Relaxed structures from a DFT study of H on O's site in HfZrO4 (P21)

They can include metastable forms and reference structures, such as a clean host or a free molecule. Learned potentials proposed many of the starting structures, and made any amorphous part.

A periodic cell (HHf16O63Zr16, charge -2, atomic moments summing to 0.7 μB), relaxed in r2SCAN:
96
Lattice="-0.0046 0 10.5321 10.0993 0 5.2652 -0.0023 10.1551 5.266" pbc="T T T"
O 2.195 0.619 1.903
Zr 1.055 2.388 2.566
O 2.9 3.223 3.368
O 5.244 1.267 3.88
O 0.204 6.359 3.871
O 0.165 3.813 4.094
O 7.9 0.746 4.545
O 2.85 0.728 4.561
O 2.86 5.801 4.577
Hf 3.862 2.54 5.08
Hf 1.158 0.042 5.446
Hf 1.166 5.079 5.442
Hf 6.244 0.019 5.469
O 2.213 8.31 5.944
O 2.208 3.29 5.982
O 7.248 3.292 5.972
O 9.943 1.23 6.349
O 4.824 1.264 6.473
O 4.858 6.347 6.458
O 4.872 3.811 6.689
O 2.157 0.716 7.199
O 7.212 0.785 7.165
O 2.147 5.779 7.198
O 7.226 5.84 7.168
Zr 6.234 2.546 7.741
Zr 1.168 2.558 7.734
Zr 1.186 7.637 7.736
Zr 6.243 7.634 7.738
Zr 3.878 0.014 8.055
Zr 9.053 0.107 8.101
Zr 3.851 5.075 8.076
Zr 8.914 5.117 8.077
Zr 3.881 10.152 8.073
H 9.281 2.002 8.408
O 2.866 3.24 8.62
O 2.923 8.288 8.598
O 7.955 8.343 8.604
O 7.725 3.518 8.722
O 0.186 1.278 9.1
O 5.234 1.274 9.134
O 5.231 6.336 9.1
O 0.186 6.359 9.13
O 0.194 3.819 9.349
O 0.234 8.914 9.329
O 5.263 8.881 9.346
O 5.155 3.818 9.38
O 2.866 0.732 9.822
O 7.888 0.757 9.824
O 2.839 5.8 9.845
O 7.891 5.915 9.852
Hf 8.929 2.503 10.283
Hf 3.839 2.542 10.399
Hf 3.892 7.595 10.368
Hf 8.944 7.657 10.374
Hf 6.221 0.006 10.693
Hf 1.178 5.043 10.749
Hf 6.263 5.035 10.675
O 2.215 8.329 11.226
O 7.267 8.382 11.242
O 2.19 3.278 11.261
O 7.252 3.254 11.264
O 4.853 1.267 11.737
O 9.883 1.294 11.739
O 4.887 6.325 11.7
O 9.902 6.359 11.732
O 4.881 8.877 11.946
O 9.953 8.88 11.915
O 4.88 3.793 11.964
O 9.935 3.834 11.955
O 7.194 0.693 12.456
O 2.169 5.8 12.468
O 7.217 5.764 12.458
Zr 6.248 2.541 13.01
Zr 1.19 7.638 12.975
Zr 6.268 7.613 13
Zr 8.918 0.026 13.323
Zr 3.845 5.034 13.334
Zr 8.931 5.091 13.332
O 7.951 3.248 13.884
O 2.896 8.326 13.871
O 7.957 8.291 13.884
O 5.229 6.335 14.38
O 5.254 3.807 14.616
O 0.207 8.899 14.568
O 5.253 8.886 14.594
O 7.902 5.813 15.104
Hf 8.932 2.548 15.644
Hf 3.887 7.6 15.613
Hf 8.93 7.633 15.606
Hf 1.199 10.133 15.946
Hf 6.226 5.081 15.974
O 7.254 8.37 16.494
O 9.918 6.361 16.997
O 9.84 3.801 17.215
O 4.871 8.882 17.194
O 9.912 8.898 17.184

A periodic cell (HHf16O63Zr16, atomic moments summing to 0.7 μB), relaxed in r2SCAN:
96
Lattice="-0.0046 0 10.5321 10.0993 0 5.2652 -0.0023 10.1551 5.266" pbc="T T T"
O 2.122 0.68 1.945
Zr 1.137 2.526 2.454
Zr 3.854 0.013 2.792
O 2.886 3.26 3.352
H 0.26 1.237 3.886
O 5.223 1.277 3.856
O 0.17 6.318 3.862
O 0.198 3.74 4.067
O 7.887 0.749 4.552
O 2.838 0.75 4.565
O 2.831 5.83 4.563
Hf 3.866 2.56 5.083
Hf 6.211 0.016 5.434
Hf 1.158 5.067 5.431
O 2.206 3.296 5.979
O 7.24 3.295 5.957
O 2.207 8.366 5.964
O 9.918 1.263 6.429
O 4.831 1.285 6.462
O 4.848 6.366 6.459
O 4.855 3.829 6.66
O 2.165 0.704 7.215
O 7.183 0.735 7.174
O 2.139 5.8 7.181
O 7.201 5.817 7.171
Zr 1.17 2.557 7.718
Zr 6.206 2.571 7.72
Zr 1.173 7.647 7.72
Zr 6.224 7.637 7.73
Zr 8.908 0.06 8.028
Zr 3.881 0.014 8.073
Zr 3.84 5.092 8.058
Zr 8.885 5.089 8.05
O 2.872 3.25 8.613
O 7.862 3.331 8.62
O 2.882 8.33 8.614
O 7.933 8.344 8.608
O 0.163 1.273 9.095
O 5.245 1.284 9.138
O 0.175 6.39 9.126
O 5.218 6.355 9.117
O 0.184 3.828 9.324
O 5.208 3.825 9.333
O 5.237 8.897 9.328
O 0.181 8.978 9.324
O 7.941 0.744 9.831
O 2.852 0.751 9.845
O 2.835 5.82 9.83
O 7.88 5.845 9.827
Hf 8.875 2.532 10.331
Hf 3.857 2.555 10.371
Hf 3.882 7.611 10.356
Hf 8.914 7.625 10.366
Hf 6.223 0.016 10.697
Hf 1.15 5.092 10.701
Hf 6.211 5.084 10.689
Hf 1.228 10.112 10.752
O 2.175 3.288 11.249
O 7.241 3.292 11.224
O 2.2 8.332 11.244
O 7.245 8.376 11.232
O 9.946 1.276 11.647
O 4.846 1.283 11.734
O 4.845 6.352 11.721
O 9.894 6.355 11.725
O 4.861 3.815 11.933
O 9.903 3.817 11.933
O 4.861 8.894 11.933
O 9.915 8.889 11.916
O 7.22 0.743 12.434
O 7.198 5.793 12.446
O 2.136 5.78 12.457
Zr 6.22 2.562 13.003
Zr 1.172 7.606 13.02
Zr 6.234 7.628 13
Zr 8.903 0.005 13.316
Zr 3.843 5.076 13.33
Zr 8.912 5.104 13.322
O 7.931 3.266 13.87
O 2.884 8.335 13.874
O 7.921 8.345 13.878
O 5.216 6.354 14.387
O 5.242 3.821 14.594
O 0.188 8.879 14.595
O 5.239 8.9 14.602
O 7.889 5.846 15.088
Hf 8.909 2.551 15.616
Hf 3.869 7.62 15.62
Hf 8.919 7.654 15.615
Hf 1.171 10.147 15.949
Hf 6.215 5.097 15.955
O 7.253 8.389 16.505
O 9.889 6.367 16.988
O 9.873 3.821 17.184
O 4.869 8.906 17.197
O 9.923 8.885 17.215

A periodic cell (HHf16O63Zr16, charge +1), relaxed in r2SCAN:
96
Lattice="-0.0046 0 10.5321 10.0993 0 5.2652 -0.0023 10.1551 5.266" pbc="T T T"
O 2.163 0.679 1.893
Zr 1.252 2.482 2.396
Zr 3.883 0.003 2.803
O 2.839 3.286 3.364
O 5.225 1.282 3.868
O 0.177 1.38 3.862
O 0.2 6.249 3.87
H 0.146 3.823 4.126
O 2.841 0.76 4.549
O 7.896 0.747 4.559
O 2.858 5.829 4.565
Hf 3.87 2.548 5.103
Hf 1.181 0.016 5.444
Hf 6.224 0.008 5.434
Hf 1.206 5.119 5.488
O 2.167 3.295 5.939
O 7.279 3.311 5.979
O 2.19 8.339 5.96
O 9.918 1.262 6.432
O 4.866 1.29 6.466
O 4.849 6.357 6.465
O 4.871 3.817 6.66
O 2.168 0.733 7.176
O 7.221 0.727 7.183
O 2.153 5.792 7.185
O 7.192 5.794 7.182
Zr 1.173 2.547 7.733
Zr 6.248 2.558 7.726
Zr 6.219 7.638 7.731
Zr 1.172 7.652 7.742
Zr 8.866 5.1 8.034
Zr 3.871 0.014 8.06
Zr 8.93 0.037 8.057
Zr 3.878 5.09 8.069
O 2.896 3.246 8.585
O 8.005 3.245 8.626
O 2.892 8.329 8.612
O 7.942 8.3 8.608
O 0.179 1.252 9.11
O 5.245 1.279 9.122
O 0.186 6.369 9.139
O 5.236 6.358 9.135
O 0.182 3.812 9.341
O 5.261 3.819 9.315
O 0.195 8.938 9.326
O 5.244 8.899 9.329
O 2.854 0.739 9.824
O 7.903 0.74 9.843
O 2.849 5.819 9.827
O 7.898 5.798 9.833
Hf 3.893 2.538 10.341
Hf 8.876 2.518 10.405
Hf 3.87 7.623 10.367
Hf 8.911 7.597 10.372
Hf 6.214 0.004 10.699
Hf 1.173 5.085 10.704
Hf 6.206 5.091 10.708
O 2.213 3.271 11.196
O 7.211 3.266 11.227
O 2.196 8.37 11.236
O 7.251 8.361 11.226
O 4.846 1.277 11.732
O 9.897 1.265 11.736
O 4.849 6.363 11.736
O 9.902 6.362 11.752
O 4.85 3.819 11.934
O 9.899 3.818 11.89
O 4.872 8.9 11.932
O 9.912 8.9 11.934
O 2.162 5.796 12.436
O 7.207 5.788 12.448
O 7.2 0.71 12.455
Zr 6.217 2.551 13.004
Zr 1.179 7.607 12.999
Zr 6.239 7.636 13.003
Zr 3.863 5.104 13.327
Zr 8.908 5.097 13.342
O 7.933 3.251 13.872
O 2.882 8.331 13.873
O 7.947 8.346 13.872
O 5.235 6.358 14.394
O 5.225 3.814 14.597
O 0.183 8.842 14.596
O 5.242 8.896 14.593
O 7.891 5.836 15.094
Hf 8.918 2.528 15.622
Hf 3.872 7.628 15.623
Hf 8.924 7.641 15.626
Hf 6.206 5.092 15.95
Hf 1.167 10.128 15.928
O 7.245 8.365 16.5
O 9.885 6.348 16.994
O 4.857 8.896 17.193
O 9.92 8.885 17.199
O 9.966 3.809 17.275
Zr 8.899 10.145 18.588

A periodic cell (HHf16O63Zr16, charge -1), relaxed in r2SCAN:
96
Lattice="-0.0046 0 10.5321 10.0993 0 5.2652 -0.0023 10.1551 5.266" pbc="T T T"
O 2.159 0.662 1.941
Zr 1.18 2.592 2.44
O 2.92 3.234 3.325
O 0.193 1.335 3.882
O 5.247 1.266 3.85
O 0.218 6.323 3.867
O 2.874 0.716 4.574
O 7.909 0.754 4.568
O 2.844 5.798 4.56
Hf 3.881 2.536 5.077
Hf 1.177 0.023 5.435
Hf 6.229 0.011 5.431
Hf 1.1 5.033 5.391
O 2.187 3.233 5.931
O 7.242 3.256 5.957
O 2.206 8.347 5.956
O 4.859 6.334 6.45
O 4.859 1.276 6.466
O 9.907 1.281 6.471
O 4.86 3.804 6.652
O 2.123 5.768 7.148
O 2.165 0.688 7.199
O 7.205 0.711 7.193
O 7.216 5.736 7.182
Zr 6.23 2.544 7.721
Zr 1.177 7.621 7.714
Zr 1.212 2.533 7.752
Zr 6.286 7.561 7.767
Zr 3.841 5.088 8.029
Zr 3.876 -0.001 8.072
Zr 8.923 0.042 8.085
Zr 3.879 10.142 8.056
Zr 8.962 4.997 8.189
O 2.924 3.237 8.589
O 7.984 3.183 8.598
O 2.883 8.309 8.597
O 7.947 8.406 8.594
O 0.196 1.279 9.147
O 5.24 1.269 9.127
O 5.151 6.348 9.097
O 0.173 6.361 9.109
O 0.204 3.821 9.328
O 5.268 3.817 9.315
O 0.198 8.916 9.331
O 5.245 8.875 9.356
O 7.716 6.051 9.75
O 2.851 0.745 9.836
O 7.909 0.725 9.841
O 2.818 5.818 9.806
H 9.315 4.462 9.996
Hf 3.893 2.547 10.358
Hf 8.979 2.602 10.353
Hf 3.859 7.614 10.352
Hf 8.905 7.653 10.353
Hf 1.179 0.001 10.718
Hf 1.155 5.094 10.702
Hf 6.207 5.102 10.692
O 2.209 3.291 11.203
O 7.26 3.331 11.239
O 2.192 8.362 11.226
O 7.262 8.401 11.251
O 4.86 1.268 11.722
O 9.918 1.285 11.745
O 9.854 6.348 11.712
O 4.852 6.359 11.717
O 4.855 3.812 11.92
O 4.87 8.891 11.947
O 9.921 8.898 11.941
O 9.982 3.785 11.979
O 7.216 0.734 12.446
O 2.168 5.796 12.437
O 7.202 5.798 12.447
Zr 6.236 2.562 12.982
Zr 1.175 7.629 12.988
Zr 6.239 7.634 13.004
Zr 8.927 0.044 13.322
Zr 3.852 5.086 13.339
Zr 8.916 5.088 13.313
O 7.951 3.248 13.871
O 2.9 8.312 13.869
O 7.942 8.337 13.878
O 5.232 6.349 14.385
O 5.257 3.812 14.584
O 0.205 8.891 14.592
O 5.242 8.886 14.612
O 7.906 5.818 15.083
Hf 8.933 2.554 15.628
Hf 3.873 7.593 15.628
Hf 8.938 7.624 15.63
Hf 6.239 5.074 15.971
Hf 6.241 10.14 15.98
O 7.258 8.336 16.504
O 9.925 6.381 16.99
O 9.902 3.827 17.17
O 4.893 8.862 17.229
O 9.916 8.908 17.197

A periodic cell (HHf16O63Zr16, atomic moments summing to 0.7 μB), relaxed in r2SCAN:
96
Lattice="-0.0046 0 10.5321 10.0993 0 5.2652 -0.0023 10.1551 5.266" pbc="T T T"
O 2.16 0.677 1.913
Zr 1.232 2.52 2.392
O 2.895 3.251 3.333
O 5.232 1.275 3.861
O 0.183 1.369 3.874
O 0.212 6.282 3.89
H 0.279 3.796 4.007
O 2.852 0.741 4.561
O 7.898 0.753 4.564
O 2.856 5.814 4.562
Hf 3.872 2.546 5.088
Hf 1.175 0.024 5.444
Hf 6.224 0.008 5.437
Hf 1.155 5.094 5.452
O 2.163 3.272 5.922
O 7.261 3.287 5.972
O 2.194 8.342 5.961
O 9.91 1.262 6.447
O 4.862 1.286 6.465
O 4.85 6.349 6.464
O 4.86 3.812 6.656
O 2.165 0.725 7.186
O 7.212 0.719 7.188
O 2.135 5.788 7.166
O 7.2 5.776 7.203
Zr 1.182 2.548 7.734
Zr 6.234 2.551 7.723
Zr 1.169 7.645 7.736
Zr 6.247 7.602 7.748
Zr 3.865 0.006 8.065
Zr 8.924 0.045 8.074
Zr 8.91 5.022 8.12
Zr 3.857 5.093 8.053
Zr 3.879 10.151 8.066
O 2.905 3.245 8.58
O 8.005 3.193 8.605
O 2.884 8.326 8.608
O 7.937 8.354 8.609
O 0.186 1.267 9.125
O 5.237 1.272 9.123
O 0.177 6.368 9.128
O 5.189 6.356 9.126
O 0.192 3.821 9.32
O 5.265 3.82 9.313
O 0.194 8.933 9.333
O 5.238 8.891 9.343
O 2.848 0.743 9.829
O 7.897 0.739 9.842
O 2.829 5.822 9.817
O 7.812 5.916 9.823
Hf 3.897 2.541 10.343
Hf 8.896 2.563 10.388
Hf 3.859 7.624 10.365
Hf 8.898 7.62 10.365
Hf 1.159 5.09 10.703
Hf 6.197 5.106 10.703
O 2.216 3.281 11.194
O 7.225 3.294 11.231
O 2.192 8.373 11.239
O 7.249 8.379 11.246
O 4.85 1.275 11.728
O 9.901 1.279 11.744
O 4.844 6.367 11.735
O 9.874 6.359 11.744
O 4.851 3.817 11.927
O 9.921 3.81 11.906
O 4.868 8.898 11.943
O 9.914 8.898 11.943
O 2.165 5.792 12.44
O 7.204 0.724 12.453
O 7.193 5.791 12.461
Zr 6.218 2.558 13
Zr 1.167 7.609 13
Zr 6.236 7.64 13.012
Zr 8.908 0.016 13.324
Zr 3.861 5.096 13.335
Zr 8.905 5.098 13.33
O 7.942 3.25 13.867
O 2.884 8.325 13.874
O 7.945 8.345 13.881
O 5.236 6.355 14.398
O 5.246 3.816 14.595
O 0.187 8.865 14.595
O 5.237 8.892 14.604
O 7.9 5.827 15.095
Hf 8.925 2.543 15.623
Hf 3.869 7.612 15.627
Hf 8.931 7.63 15.638
Hf 6.225 5.087 15.974
Hf 1.167 10.135 15.95
Hf 6.222 10.149 15.975
O 7.25 8.356 16.505
O 9.913 6.362 16.998
O 9.936 3.793 17.199
O 4.871 8.88 17.213
O 9.914 8.895 17.203

A periodic cell (HHf16O63Zr16, charge -1), relaxed in r2SCAN:
96
Lattice="-0.0046 0 10.5321 10.0993 0 5.2652 -0.0023 10.1551 5.266" pbc="T T T"
Zr 1.231 2.619 2.446
Zr 3.649 0.017 2.686
O 2.885 3.336 3.375
O 5.181 1.272 3.844
O 0.189 1.301 3.85
O 0.184 6.377 3.868
O 0.179 3.847 4.092
O 2.782 0.767 4.474
O 7.9 0.758 4.575
O 2.86 5.834 4.576
Hf 3.883 2.548 5.077
Hf 1.148 0.027 5.431
Hf 6.201 0.008 5.404
Hf 1.188 5.103 5.456
O 2.197 8.329 5.917
O 2.204 3.282 5.974
O 7.25 3.28 5.977
O 4.84 1.272 6.444
O 9.993 1.292 6.492
O 4.859 6.353 6.474
O 4.867 3.809 6.693
O 2.159 0.717 7.173
O 7.215 0.718 7.178
O 2.159 5.783 7.207
O 7.205 5.797 7.205
H 1.708 9.923 7.506
Zr 1.183 2.565 7.742
Zr 1.192 7.719 7.727
Zr 6.196 7.653 7.748
Zr 6.219 2.546 7.756
Zr 3.867 0.007 8.051
Zr 8.928 0.036 8.059
Zr 3.85 5.076 8.096
Zr 8.912 5.108 8.079
O 2.881 3.217 8.635
O 7.929 3.26 8.615
O 2.982 8.202 8.581
O 7.952 8.328 8.601
O 0.183 1.295 9.141
O 5.215 1.258 9.11
O 5.246 6.329 9.138
O 0.188 6.392 9.134
O 0.191 3.843 9.339
O 0.168 8.911 9.341
O 5.268 8.886 9.319
O 5.221 3.787 9.378
O 7.904 0.756 9.824
O 7.897 5.807 9.85
O 2.847 0.681 9.852
O 2.859 5.808 9.858
Hf 3.808 2.476 10.449
Hf 8.931 2.563 10.361
Hf 3.892 7.62 10.354
Hf 8.917 7.625 10.356
Hf 1.152 5.135 10.699
Hf 6.213 5.052 10.71
O 7.257 3.276 11.249
O 2.175 3.375 11.233
O 7.22 8.346 11.214
O 2.199 8.383 11.205
O 4.916 1.25 11.701
O 9.898 1.295 11.734
O 4.858 6.345 11.735
O 9.917 6.374 11.739
O 4.864 8.896 11.924
O 9.812 8.885 11.874
O 4.863 3.792 11.984
O 9.92 3.829 11.95
O 7.226 0.7 12.461
O 2.149 5.824 12.463
O 7.212 5.791 12.466
Zr 6.225 2.519 13.024
Zr 6.242 7.635 12.986
Zr 1.184 7.652 13
Zr 8.926 0.021 13.341
Zr 3.869 5.112 13.336
Zr 8.928 5.111 13.333
O 2.915 8.313 13.849
O 7.944 3.254 13.891
O 7.936 8.34 13.876
O 5.246 6.356 14.402
O 5.247 3.82 14.625
O 0.209 8.917 14.591
O 5.258 8.892 14.579
O 7.905 5.824 15.111
Hf 8.932 2.56 15.635
Hf 3.903 7.62 15.62
Hf 8.912 7.632 15.632
Hf 6.228 5.082 15.991
Hf 1.167 10.137 16.028
Hf 6.231 10.152 15.959
O 7.236 8.355 16.504
O 9.891 6.389 17.013
O 9.891 3.842 17.194
O 4.837 8.893 17.171
O 9.913 8.915 17.195

A periodic cell (HHf16O63Zr16, charge -3), relaxed in r2SCAN:
96
Lattice="-0.0046 0 10.5321 10.0993 0 5.2652 -0.0023 10.1551 5.266" pbc="T T T"
Zr 1.619 2.032 2.568
Zr 3.74 0.004 2.701
O 2.858 3.468 3.484
O 0.186 6.359 3.838
O 0.122 1.259 3.943
O 5.224 1.261 3.881
O 0.08 3.871 4.179
O 2.692 0.917 4.476
O 7.912 0.711 4.584
O 2.843 5.887 4.587
Hf 3.882 2.574 5.074
Hf 1.12 0.033 5.438
Hf 1.188 5.071 5.433
O 2.215 8.375 5.941
O 7.207 3.22 5.957
O 2.223 3.311 6.033
O 4.821 1.248 6.44
O 9.974 1.268 6.512
O 4.861 6.33 6.457
O 4.863 3.795 6.7
O 2.143 0.719 7.153
O 7.209 0.684 7.171
O 2.165 5.808 7.201
O 7.218 5.763 7.2
Zr 6.222 2.509 7.741
Zr 6.203 7.617 7.73
Zr 1.17 7.71 7.719
Zr 1.176 2.55 7.759
Zr 3.859 0 8.024
Zr 8.982 0.019 8.041
Zr 8.963 5.021 8.06
Zr 3.825 5.062 8.089
O 7.897 3.232 8.618
O 2.913 8.243 8.614
O 7.934 8.316 8.586
O 2.876 3.224 8.655
O 5.216 1.236 9.082
O 5.219 6.313 9.11
O 0.17 6.357 9.119
O 0.177 1.276 9.159
O 0.227 3.807 9.323
O 0.162 8.873 9.34
O 5.25 8.86 9.321
O 5.21 3.771 9.392
O 2.837 0.687 9.744
O 7.884 0.74 9.812
O 7.866 5.809 9.833
O 2.84 5.793 9.851
Hf 3.869 7.604 10.342
Hf 8.907 7.586 10.327
Hf 3.815 2.473 10.432
Hf 8.917 2.553 10.368
Hf 6.211 5.044 10.706
Hf 6.202 10.144 10.673
Hf 1.16 5.042 10.766
O 7.214 8.313 11.198
O 2.212 8.423 11.21
O 2.226 3.341 11.316
O 7.257 3.286 11.264
O 4.973 1.25 11.654
O 4.87 6.336 11.71
O 9.912 6.333 11.707
O 9.878 1.29 11.771
O 9.8 8.839 11.834
H 2.525 0.929 11.857
O 4.866 8.872 11.914
O 4.865 3.784 11.998
O 9.929 3.802 11.985
O 2.176 5.871 12.442
O 7.225 0.676 12.46
O 7.217 5.774 12.468
Zr 6.219 2.511 13.026
Zr 6.246 7.618 12.974
Zr 1.174 7.654 12.985
Zr 3.843 5.109 13.345
Zr 8.934 5.081 13.332
Zr 8.914 0.015 13.354
O 2.908 8.315 13.848
O 7.953 3.232 13.898
O 7.941 8.307 13.862
O 5.245 6.347 14.398
O 5.269 3.812 14.617
O 0.193 8.882 14.554
O 5.263 8.88 14.551
O 7.902 5.794 15.109
Hf 3.903 7.627 15.614
Hf 8.923 7.594 15.619
Hf 8.962 2.556 15.672
Hf 6.246 10.123 15.934
Hf 6.238 5.058 15.996
Hf 1.157 10.119 15.997
O 7.248 8.32 16.488
O 9.927 6.393 17.005
O 9.766 3.885 17.083
O 4.872 8.853 17.133
O 9.898 8.911 17.18

A periodic cell (HHf16O63Zr16, charge -2, atomic moments summing to 0.7 μB), relaxed in r2SCAN:
96
Lattice="-0.0046 0 10.5321 10.0993 0 5.2652 -0.0023 10.1551 5.266" pbc="T T T"
Zr 1.539 2.086 2.576
O 2.897 3.41 3.441
O 0.188 6.353 3.844
O 0.103 1.256 3.933
O 5.175 1.27 3.859
O 0.123 3.842 4.149
O 2.67 0.928 4.433
O 7.897 0.727 4.577
O 2.849 5.866 4.58
Hf 3.892 2.58 5.087
Hf 1.118 0.021 5.442
Hf 1.183 5.073 5.434
O 7.225 3.233 5.964
O 2.219 3.306 6.014
O 2.224 8.386 5.955
O 4.825 1.249 6.435
O 9.989 1.26 6.496
O 4.867 6.334 6.461
O 4.869 3.798 6.696
O 2.153 0.718 7.144
O 7.209 0.687 7.17
O 2.168 5.811 7.195
O 7.228 5.77 7.201
Zr 6.228 2.516 7.741
Zr 6.214 7.616 7.732
Zr 1.161 7.702 7.723
Zr 1.179 2.55 7.75
Zr 3.858 0 8.036
Zr 8.957 0.006 8.047
Zr 3.728 10.122 7.977
Zr 8.97 5.019 8.055
Zr 3.832 5.075 8.082
O 2.882 3.231 8.636
O 7.907 3.233 8.619
O 2.916 8.236 8.616
O 7.934 8.321 8.595
O 5.208 1.246 9.087
O 0.172 1.271 9.145
O 5.228 6.326 9.119
O 0.176 6.355 9.124
O 0.225 3.806 9.323
O 0.16 8.873 9.344
O 5.227 8.882 9.312
O 5.224 3.783 9.377
O 2.827 0.711 9.773
O 7.87 0.742 9.815
O 7.882 5.799 9.833
O 2.851 5.785 9.854
Hf 8.902 7.584 10.336
Hf 3.838 2.504 10.406
Hf 8.917 2.554 10.365
Hf 3.872 7.596 10.354
Hf 6.223 5.05 10.707
Hf 6.199 10.146 10.671
Hf 1.166 5.037 10.759
O 7.205 8.32 11.194
O 2.21 8.415 11.211
O 2.223 3.316 11.298
O 7.253 3.281 11.263
O 4.936 1.259 11.67
O 4.872 6.335 11.719
O 9.914 6.337 11.714
O 9.878 1.282 11.761
O 9.802 8.841 11.844
H 2.522 0.943 11.926
O 4.86 8.875 11.92
O 4.871 3.787 11.985
O 9.927 3.803 11.973
O 2.183 5.857 12.445
O 7.214 0.683 12.463
O 7.22 5.781 12.465
Zr 6.23 2.515 13.027
Zr 1.177 7.64 12.986
Zr 6.242 7.62 12.979
Zr 8.907 0.015 13.348
Zr 3.859 5.103 13.339
Zr 8.936 5.084 13.331
O 7.956 3.233 13.895
O 2.897 8.323 13.861
O 7.941 8.306 13.862
O 5.243 6.351 14.397
O 5.278 3.817 14.62
O 0.192 8.88 14.57
O 5.253 8.884 14.565
O 7.907 5.796 15.109
Hf 3.9 7.618 15.617
Hf 8.92 7.591 15.626
Hf 8.963 2.557 15.666
Hf 6.232 10.134 15.946
Hf 6.244 5.063 15.997
Hf 1.151 10.108 15.971
O 7.244 8.329 16.489
O 9.927 6.376 17.004
O 9.816 3.846 17.116
O 4.863 8.859 17.156
O 9.901 8.902 17.191
